Relaxed structures: I-42m Cu2WS4(001) on Pnma BeAl2O4(101)

2 cells of Cu2WS4(001) on 1 of BeAl2O4(101), with [010] along [010]; the film is strained by +1.2% and −4.0% in the plane and +2.2% along its normal. The learned potential PET-MAD placed the film on the substrate, for up to three pairs of terminations. DFT then relaxed up to 6 Å on each side of the interface, with the rest of the substrate held and the rest of the film rigid, and the same atoms of each slab alone.

The interface (40 Al, 20 Be, 16 Cu, 80 O, 32 S and 8 W atoms), relaxed in r2SCAN+rVV10:
196
Lattice="5.4603 0 0 0 10.3644 0 0 0 53.76" pbc="T T F"
Be 4.094 2.977 6.837
O 2.878 3.815 7.165
O 5.31 3.815 7.167
O 1.364 8.084 7.526
Be 1.362 6.545 7.57
O 4.094 8.642 7.587
O 4.095 1.707 7.837
Al 4.094 5.035 7.918
Al 4.095 10.342 8.112
O 0.03 6.17 8.342
O 2.697 6.17 8.339
O 1.365 1.666 8.373
Al 2.735 8.07 8.72
Al 5.454 8.07 8.72
Al 0.069 2.843 8.753
Al 2.662 2.843 8.752
O 2.802 9.923 9.297
O 5.388 9.922 9.299
O 4.094 3.918 9.38
O 1.365 3.943 9.6
Al 1.365 0.601 9.915
Al 1.365 5.741 9.99
O 1.364 7.635 10.017
O 4.095 7.92 10.1
Be 4.095 9.532 10.294
O 0.074 1.96 10.517
O 2.655 1.96 10.516
Be 4.096 4.647 10.756
Be 1.365 2.897 10.92
O 2.825 5.623 11.143
O 5.365 5.624 11.144
Be 1.365 8.312 11.449
O 1.365 9.991 11.535
O 4.095 10.26 11.643
Al 4.095 1.847 11.713
Al 4.095 7.041 11.749
O 4.095 3.668 12.07
O 1.365 3.556 12.344
O 0.083 8.037 12.462
O 2.647 8.037 12.462
Al 0 4.723 12.834
Al 2.73 4.723 12.834
Al 0 9.906 12.834
Al 2.73 9.906 12.834
O 2.813 1.41 13.206
O 5.377 1.41 13.206
O 4.095 5.891 13.324
O 1.365 5.779 13.598
Al 1.365 2.401 13.902
Al 1.365 7.603 13.943
O 1.365 9.54 14.046
O 4.095 9.822 14.134
Be 4.095 1.145 14.196
O 0.083 3.82 14.511
O 2.647 3.82 14.511
Be 4.095 6.576 14.723
Be 1.365 4.752 14.938
O 2.813 7.507 15.151
O 5.377 7.507 15.151
O 1.365 1.505 15.528
Be 1.365 10.182 15.466
O 4.095 1.788 15.616
Al 4.095 3.724 15.719
Al 4.095 8.926 15.759
O 4.095 5.548 16.064
O 1.365 5.436 16.338
O 0.083 9.918 16.456
O 2.647 9.918 16.456
Al 0 1.421 16.828
Al 2.73 1.421 16.828
Al 0 6.604 16.828
Al 2.73 6.604 16.828
O 2.813 3.29 17.2
O 5.377 3.29 17.2
O 4.095 7.771 17.318
O 1.365 7.659 17.592
Al 1.365 4.282 17.896
Al 1.365 9.483 17.937
O 1.365 1.055 18.04
O 4.095 1.338 18.128
Be 4.095 3.026 18.19
O 0.083 5.7 18.505
O 2.647 5.7 18.505
Be 4.095 8.456 18.718
Be 1.365 6.632 18.932
O 2.813 9.388 19.145
O 5.377 9.388 19.145
Be 1.365 1.698 19.46
O 1.365 3.385 19.522
O 4.095 3.668 19.61
Al 4.095 5.605 19.713
Al 4.095 0.442 19.754
O 4.095 7.429 20.058
O 1.365 7.317 20.332
O 0.083 1.433 20.45
O 2.647 1.433 20.45
Al 0 3.302 20.822
Al 2.73 3.302 20.822
Al 0 8.484 20.822
Al 2.73 8.484 20.822
O 2.813 5.17 21.194
O 5.377 5.17 21.194
O 4.095 9.651 21.312
O 1.365 9.539 21.586
Al 1.365 0.993 21.944
Al 1.365 6.166 21.907
O 1.365 2.949 22.017
O 4.096 3.216 22.122
Be 4.095 4.895 22.211
O 0.092 7.58 22.512
O 2.637 7.58 22.511
Be 4.094 10.31 22.739
Be 1.365 8.555 22.903
O 2.804 0.884 23.141
O 5.385 0.883 23.14
Be 1.365 3.677 23.365
O 1.366 5.288 23.566
O 4.096 5.567 23.646
Al 4.097 2.238 23.743
Al 4.093 7.47 23.674
O 4.093 9.266 24.058
O 1.365 9.277 24.273
O 0.069 3.289 24.363
O 2.665 3.29 24.362
Al 2.788 0.002 24.913
Al 0.005 5.138 24.94
Al 2.726 5.14 24.938
Al 5.399 10.362 24.911
O 4.095 1.175 25.291
O 2.768 7.039 25.311
O 5.429 7.033 25.317
Al 1.369 2.852 25.539
O 1.361 1.125 25.763
Al 1.367 8.176 25.755
O 1.366 4.549 26.076
O 4.095 5.136 26.149
Be 4.096 6.681 26.103
O 0.148 9.388 26.479
O 2.572 9.401 26.486
Be 1.357 10.265 26.891
S 3.747 3.095 28.496
S 1.379 6.189 28.563
S 4.001 8.594 28.916
S 1.126 0.57 28.98
Cu 2.584 4.631 29.683
W 2.492 2.039 30.005
Cu 5.204 2.086 29.989
W 2.697 7.215 30.064
Cu 5.424 7.215 30.071
Cu 2.627 9.809 30.325
S 1.195 3.453 31.128
S 3.985 5.768 31.166
S 3.815 0.983 31.461
S 1.397 8.317 31.514
S 1.176 0.692 33.876
S 4.03 3.375 33.882
S 1.176 5.874 33.876
S 4.03 8.557 33.882
Cu 5.335 2.033 35.188
Cu 2.603 4.63 35.188
W 5.334 4.625 35.189
Cu 5.335 7.215 35.188
Cu 2.603 9.812 35.188
W 5.334 9.807 35.189
S 4.03 0.691 36.499
S 1.179 3.375 36.497
S 4.03 5.873 36.499
S 1.179 8.557 36.497
S 1.3 0.784 39.045
S 3.906 3.283 39.039
S 1.3 5.966 39.045
S 3.906 8.465 39.039
Cu 5.333 2.039 40.35
Cu 5.333 7.221 40.35
W 2.604 2.034 40.351
Cu 2.605 4.624 40.351
W 2.604 7.216 40.351
Cu 2.605 9.806 40.351
S 3.909 0.784 41.66
S 1.3 3.282 41.661
S 3.909 5.966 41.66
S 1.3 8.464 41.661
S 1.174 0.691 44.251
S 4.032 3.374 44.256
S 1.174 5.873 44.251
S 4.032 8.556 44.256
Cu 5.338 2.034 45.561
Cu 2.606 4.63 45.552
W 5.335 4.624 45.57
Cu 5.338 7.216 45.561
Cu 2.606 9.813 45.552
W 5.335 9.806 45.57
S 4.027 0.692 46.875
S 1.184 3.373 46.877
S 4.027 5.874 46.875
S 1.184 8.555 46.877

The strained slab of I-42m Cu2WS4(001) alone (16 Cu, 32 S and 8 W atoms), relaxed in r2SCAN+rVV10:
56
Lattice="5.4603 0 0 0 10.3644 0 0 0 32" pbc="T T F"
S 1.282 0.756 6.898
S 3.901 3.258 6.894
S 1.286 5.944 6.893
S 3.904 8.446 6.9
W 2.592 2.01 8.202
Cu 5.323 2.006 8.221
Cu 2.591 4.601 8.203
W 2.596 7.192 8.202
Cu 5.326 7.188 8.221
Cu 2.59 9.783 8.212
S 3.892 0.76 9.521
S 1.287 3.262 9.516
S 3.895 5.937 9.516
S 1.29 8.438 9.522
S 1.165 0.669 12.107
S 4.019 3.352 12.113
S 1.165 5.851 12.107
S 4.019 8.534 12.113
Cu 5.324 2.01 13.419
Cu 2.592 4.607 13.418
W 5.323 4.602 13.419
Cu 5.324 7.192 13.419
Cu 2.592 9.79 13.418
W 5.323 9.784 13.419
S 4.019 0.668 14.729
S 1.167 3.352 14.728
S 4.019 5.85 14.729
S 1.167 8.534 14.728
S 1.289 0.761 17.275
S 3.895 3.26 17.269
S 1.289 5.943 17.275
S 3.895 8.443 17.269
W 2.593 2.011 18.581
Cu 5.322 2.016 18.58
Cu 2.594 4.601 18.581
W 2.593 7.193 18.581
Cu 5.322 7.199 18.58
Cu 2.594 9.783 18.581
S 3.898 0.761 19.89
S 1.289 3.259 19.892
S 3.898 5.943 19.89
S 1.289 8.441 19.892
S 1.163 0.668 22.481
S 4.02 3.351 22.486
S 1.163 5.851 22.481
S 4.02 8.533 22.486
Cu 5.327 2.011 23.792
Cu 2.595 4.608 23.782
W 5.324 4.601 23.801
Cu 5.327 7.193 23.792
Cu 2.595 9.79 23.782
W 5.324 9.783 23.801
S 4.016 0.67 25.106
S 1.173 3.35 25.107
S 4.016 5.852 25.106
S 1.173 8.532 25.107
